Relaxed point defects in CaZrN2 (R-3m)

Each is one defect in a periodic cell, named by the atoms that it adds and removes. Nearby atoms may have rearranged, and its site needn't be the most stable one. Unless it was free, the lattice is the bulk crystal's, which may come from another functional.

Ca in place of one Zr atom (Ca33N64Zr31, charge -2), relaxed in r2SCAN:
128
Lattice="-13.2415 0 0 -6.6207 -11.4674 0 -6.6207 -3.8225 11.1921" pbc="T T T"
N -18.209 -10.514 1.6
N -14.899 -10.514 1.603
N -11.585 -10.513 1.603
N -8.275 -10.514 1.6
N -16.553 -7.647 1.602
N -13.242 -7.647 1.586
N -9.931 -7.648 1.602
N -6.621 -7.648 1.6
N -14.897 -4.778 1.602
N -11.587 -4.778 1.603
N -8.274 -4.778 1.603
N -4.969 -4.778 1.603
N -13.242 -1.911 1.6
N -9.934 -1.912 1.6
N -6.622 -1.916 1.603
N -3.309 -1.911 1.6
Zr -21.518 -12.424 2.805
Zr -19.862 -9.557 2.804
Zr -16.552 -9.557 2.799
Zr -13.242 -9.557 2.794
Zr -9.932 -9.557 2.799
Zr -14.897 -6.689 2.793
Zr -11.587 -6.69 2.793
Zr -8.277 -6.691 2.799
Zr -4.965 -6.69 2.799
Zr -13.242 -3.823 2.799
Zr -9.932 -3.824 2.799
Zr -6.621 -3.823 2.799
Zr -3.31 -3.823 2.799
Zr -11.586 -0.957 2.805
Zr -8.277 -0.956 2.799
Zr -4.966 -0.955 2.799
N -19.862 -11.467 4.012
N -16.551 -11.467 3.996
N -13.242 -11.466 3.998
N -9.932 -11.467 3.996
N -18.206 -8.6 3.995
N -14.895 -8.6 3.998
N -11.588 -8.6 3.998
N -8.278 -8.601 3.995
N -16.55 -5.734 3.998
N -13.241 -5.736 3.998
N -9.933 -5.735 3.998
N -6.621 -5.731 3.995
N -14.897 -2.868 3.995
N -11.586 -2.868 3.995
N -8.274 -2.869 3.995
N -4.968 -2.868 3.995
Ca -19.862 -13.374 5.618
Ca -13.242 -13.379 5.606
Ca -21.513 -10.515 5.618
Ca -18.211 -10.514 5.617
Ca -14.9 -10.517 5.606
Ca -11.584 -10.517 5.606
Ca -16.557 -7.645 5.606
Ca -13.242 -7.646 5.602
Ca -9.926 -7.646 5.606
Ca -6.621 -7.624 5.604
Ca -18.207 -4.779 5.607
Ca -14.899 -4.773 5.606
Ca -11.584 -4.774 5.606
Ca -8.276 -4.779 5.607
Ca -9.912 -1.923 5.604
Ca -3.329 -1.923 5.604
N -21.645 -12.499 7.146
N -18.079 -12.498 7.146
N -19.863 -9.408 7.147
N -14.871 -12.435 7.19
N -11.613 -12.435 7.19
N -16.548 -9.553 7.18
N -13.243 -9.554 7.181
N -9.937 -9.555 7.18
N -18.204 -6.661 7.19
N -14.894 -6.692 7.181
N -11.59 -6.693 7.181
N -8.28 -6.662 7.19
N -16.576 -3.842 7.19
N -13.241 -3.829 7.18
N -9.909 -3.842 7.19
N -6.622 -3.824 7.192
Zr -21.502 -14.307 8.395
Zr -18.222 -14.309 8.394
Zr -23.142 -11.468 8.395
Ca -19.863 -11.468 8.395
Zr -16.584 -11.469 8.394
Zr -13.242 -11.468 8.395
Zr -21.503 -8.628 8.396
Zr -18.223 -8.629 8.395
Zr -14.902 -8.603 8.399
Zr -11.582 -8.603 8.399
Zr -19.862 -5.74 8.391
Zr -16.552 -5.734 8.395
Zr -13.243 -5.73 8.399
Zr -9.931 -5.735 8.395
Zr -18.203 -2.866 8.391
Zr -8.28 -2.866 8.391
N -19.863 -13.529 9.644
N -23.178 -13.382 9.611
N -16.547 -13.381 9.61
N -13.242 -13.383 9.609
N -14.87 -10.501 9.6
N -11.612 -10.501 9.6
N -21.646 -10.438 9.644
N -18.08 -10.438 9.644
N -19.863 -7.64 9.611
N -16.529 -7.627 9.6
N -13.241 -7.645 9.599
N -9.954 -7.627 9.6
N -18.21 -4.777 9.609
N -14.9 -4.808 9.6
N -11.583 -4.806 9.6
N -8.273 -4.776 9.609
Ca -21.514 -12.422 11.172
Ca -18.212 -12.422 11.171
Ca -14.899 -12.419 11.184
Ca -11.584 -12.42 11.184
Ca -19.863 -9.562 11.172
Ca -13.242 -9.558 11.183
Ca -16.533 -9.547 11.186
Ca -9.951 -9.546 11.186
Ca -18.205 -6.695 11.184
Ca -14.897 -6.69 11.183
Ca -11.587 -6.689 11.183
Ca -8.279 -6.694 11.184
Ca -16.547 -3.824 11.184
Ca -13.242 -3.845 11.186
Ca -9.936 -3.823 11.184
Ca -6.621 -3.824 11.189
